Relaxed structures from a DFT study of Cu on Si's site in Si (Fd-3m)

They can include metastable forms and reference structures, such as a clean host or a free molecule. Learned potentials proposed many of the starting structures, and made any amorphous part.

A periodic cell (CuSi255, charge -1), relaxed in r2SCAN:
256
Lattice="-10.8885 10.8885 10.8885 10.8885 -10.8885 10.8885 10.8885 10.8885 -10.8885" pbc="T T T"
Si 12.244 9.527 -6.807
Si 9.516 12.254 -6.808
Si 8.158 8.158 -5.449
Si 10.88 10.89 -5.449
Si 9.531 4.084 -4.08
Si 14.968 4.094 -4.075
Si 6.799 6.791 -4.089
Si 12.248 6.807 -4.088
Si 9.517 9.525 -4.092
Si 6.783 12.254 -4.105
Si 8.135 10.887 -2.753
Si 5.451 2.718 -2.715
Si 10.896 2.734 -2.709
Si 16.327 2.73 -2.714
Si 8.168 5.444 -2.72
Si 13.614 5.466 -2.712
Si 5.438 8.158 -2.73
Si 10.886 8.168 -2.731
Si 5.436 13.622 -2.735
Si 4.085 1.358 -1.355
Si 14.966 1.368 -1.352
Si 20.406 1.364 -1.352
Si 1.359 4.081 -1.356
Si 6.807 4.084 -1.356
Si 4.08 6.794 -1.369
Si 9.526 6.813 -1.362
Si 6.796 9.525 -1.371
Si 12.239 9.531 -1.372
Si 9.485 12.249 -1.403
Si 4.08 12.254 -1.371
Si 6.8 14.972 -1.364
Si 9.549 1.365 -1.339
Si 12.251 4.107 -1.349
Si 10.828 10.888 -0.06
Si 5.452 0.002 0.005
Si 10.902 -0.001 0.015
Si 16.318 0.001 0.015
Si 21.768 -0.002 0.005
Si 2.721 2.719 0.003
Si 8.179 2.734 0.008
Si 13.611 2.738 0.007
Si 0.001 5.446 0.001
Si 5.442 5.443 0.001
Si 10.905 5.486 0.017
Si 2.722 8.162 -0.007
Si 8.156 8.168 -0.002
Si 5.439 10.89 -0.008
Si 2.721 13.615 -0.007
Si 8.159 13.606 -0.007
Si 0.001 16.334 0.001
Si 5.442 16.331 0.002
Si 4.088 -1.361 1.363
Si 14.964 -1.37 1.368
Si 20.405 -1.366 1.364
Si 1.355 1.361 1.363
Si 6.815 1.366 1.364
Si 12.256 1.37 1.368
Si 17.684 1.368 1.366
Si 4.082 4.081 1.362
Si 9.539 4.107 1.364
Si 14.967 4.11 1.366
Si 1.362 6.807 1.361
Si 6.8 6.807 1.36
Si 12.262 6.877 1.374
Si -1.356 9.53 1.358
Si 4.081 9.527 1.356
Si 9.516 9.53 1.351
Si 1.362 12.249 1.356
Si 6.799 12.247 1.358
Si -1.357 14.97 1.36
Si 4.081 14.97 1.361
Si 1.361 17.695 1.362
Si 2.722 0 2.722
Si 8.175 0 2.722
Si 13.61 0 2.722
Si 19.045 0 2.722
Si -0.007 2.726 2.722
Si 5.451 2.726 2.723
Si 10.895 2.738 2.723
Si 16.325 2.738 2.721
Si 2.722 5.444 2.722
Si 8.176 5.465 2.726
Si 13.61 5.486 2.722
Si 0.003 8.169 2.722
Si 5.44 8.169 2.722
Si -2.716 10.888 2.722
Si 2.722 10.888 2.722
Si 8.159 10.888 2.722
Si 0.003 13.607 2.722
Si 5.441 13.608 2.723
Si 2.722 16.333 2.722
Si -0.007 19.051 2.723
Si 10.916 8.25 2.751
Si 4.082 -4.082 4.082
Si 6.815 -1.366 4.081
Si 12.256 -1.37 4.076
Si 17.684 -1.368 4.079
Si 4.088 1.361 4.081
Si 9.536 1.368 4.079
Si 14.964 1.37 4.076
Si 1.361 4.081 4.082
Si 6.813 4.094 4.081
Si 12.253 4.11 4.079
Si -1.357 6.807 4.084
Si 4.081 6.807 4.083
Si 9.542 6.843 4.077
Si -4.073 9.53 4.093
Si 1.362 9.527 4.089
Si 6.799 9.53 4.086
Si -1.356 12.247 4.086
Si 4.081 12.249 4.089
Si 9.516 12.246 4.093
Si 1.362 14.97 4.083
Si 6.8 14.97 4.085
Si -1.37 17.683 4.081
Si 5.442 -5.443 5.443
Si 2.721 -2.719 5.441
Si 8.179 -2.734 5.437
Si 13.611 -2.739 5.437
Si 5.452 -0.002 5.439
Si 10.903 0.001 5.43
Si 16.318 -0.001 5.43
Si -2.735 2.734 5.437
Si 2.722 2.719 5.441
Si 8.174 2.73 5.439
Si 13.609 2.738 5.437
Si 0.001 5.443 5.443
Si 5.442 5.446 5.443
Si 10.891 5.472 5.441
Si -2.713 8.168 5.446
Si 8.156 13.609 5.447
Si 0.001 16.331 5.443
Si 2.721 8.162 5.451
Si 8.159 8.17 5.451
Si -5.384 10.887 5.505
Si 0.005 10.89 5.453
Si 5.439 10.886 5.453
Si 10.827 10.889 5.505
Si -2.716 13.606 5.451
Si 2.722 13.615 5.451
Si 6.807 -4.084 6.801
Si 12.251 -4.107 6.793
Si 4.085 -1.359 6.8
Si 9.549 -1.366 6.784
Si 14.967 -1.368 6.796
Si 1.358 1.358 6.8
Si 6.814 1.364 6.796
Si 12.254 1.368 6.796
Si -1.364 4.084 6.801
Si 4.084 4.081 6.801
Si 9.533 4.097 6.799
Si 14.969 4.107 6.793
Si -4.083 6.813 6.806
Si 1.363 6.794 6.814
Si 6.8 6.804 6.808
Si 12.255 6.843 6.791
Si -6.796 9.53 6.817
Si -1.352 9.524 6.815
Si 4.08 9.523 6.816
Si 9.484 9.528 6.848
Si -4.041 12.249 6.848
Si 1.363 12.254 6.816
Si 6.796 12.252 6.815
Si 8.197 0.001 8.136
Si 10.886 -8.168 8.176
Si 13.614 -5.466 8.156
Si 8.168 -5.445 8.165
Si 5.451 -2.718 8.16
Si 10.896 -2.734 8.154
Si 2.722 0 8.16
Si 13.61 0 8.157
Si -0.007 2.718 8.16
Si 5.446 2.721 8.157
Si 10.893 2.73 8.159
Si -2.724 5.444 8.165
Si 2.718 5.423 8.177
Si 8.164 5.444 8.168
Si 13.606 5.465 8.156
Si -5.442 8.168 8.176
Si 0.005 8.158 8.174
Si 5.436 8.155 8.179
Si 10.881 8.17 8.174
Si -8.167 10.888 8.173
Si -2.692 10.887 8.197
Si 2.722 10.888 8.176
Si 8.135 10.89 8.197
Si 6.799 -6.791 9.534
Si 9.531 -4.084 9.525
Si 4.076 -4.045 9.543
Si 6.847 -1.361 9.485
Si 12.252 -1.366 9.517
Si 4.092 1.358 9.516
Si 9.536 1.364 9.518
Si 1.367 4.044 9.543
Si 6.805 4.076 9.527
Si 12.252 4.094 9.519
Si -6.805 6.807 9.532
Si -1.355 6.791 9.534
Si 4.08 6.781 9.539
Si 9.524 6.804 9.532
Si -9.531 9.53 9.533
Si -4.074 9.524 9.537
Si 1.365 9.52 9.537
Si 6.783 9.523 9.549
Si 5.504 0.001 10.829
Si 8.158 -8.158 10.894
Si 5.44 -5.417 10.892
Si 8.173 -2.718 10.882
Si 2.75 -2.637 10.918
Si 10.893 -0.002 10.88
Si 2.693 2.638 10.917
Si 8.175 2.72 10.886
Si 0.003 5.416 10.892
Si 5.427 5.402 10.905
Si 2.721 8.15 10.896
Si -8.167 8.169 10.892
Si -2.715 8.158 10.894
Si 8.153 8.155 10.896
Si 4.099 -1.186 12.233
Si 1.344 1.186 12.233
Si 6.816 1.358 12.24
Si 9.519 -6.795 12.252
Si 6.79 -4.045 12.256
Si -1.346 4.044 12.256
Si 4.069 4.012 12.263
Si -4.075 6.794 12.252
Si 1.365 6.778 12.254
Si 6.793 6.781 12.252
Si -1.352 9.52 12.254
Si 8.156 -5.423 13.607
Si 5.415 -2.637 13.582
Cu 2.721 0 13.612
Si 0.028 2.637 13.582
Si 5.415 2.638 13.639
Si -2.712 5.423 13.607
Si 2.722 5.402 13.611
Si 8.156 5.423 13.614
Si 0.007 8.15 13.61
Si 5.437 8.15 13.612
Si -5.438 8.162 13.61
Si 6.793 -6.781 14.969
Si 4.069 -4.012 14.958
Si 1.343 -1.188 14.989
Si 4.1 1.187 14.989
Si 1.374 4.011 14.958
Si 6.79 4.045 14.965
Si -1.35 6.781 14.969
Si 4.078 6.778 14.967
Si 5.427 -5.402 16.316
Si 2.693 -2.638 16.305
Si 2.751 2.638 16.304
Si 0.016 5.402 16.316
Si 5.44 5.416 16.329
Si 1.351 1.358 17.705
Si 4.076 4.045 17.679
Si -1.362 4.076 17.694
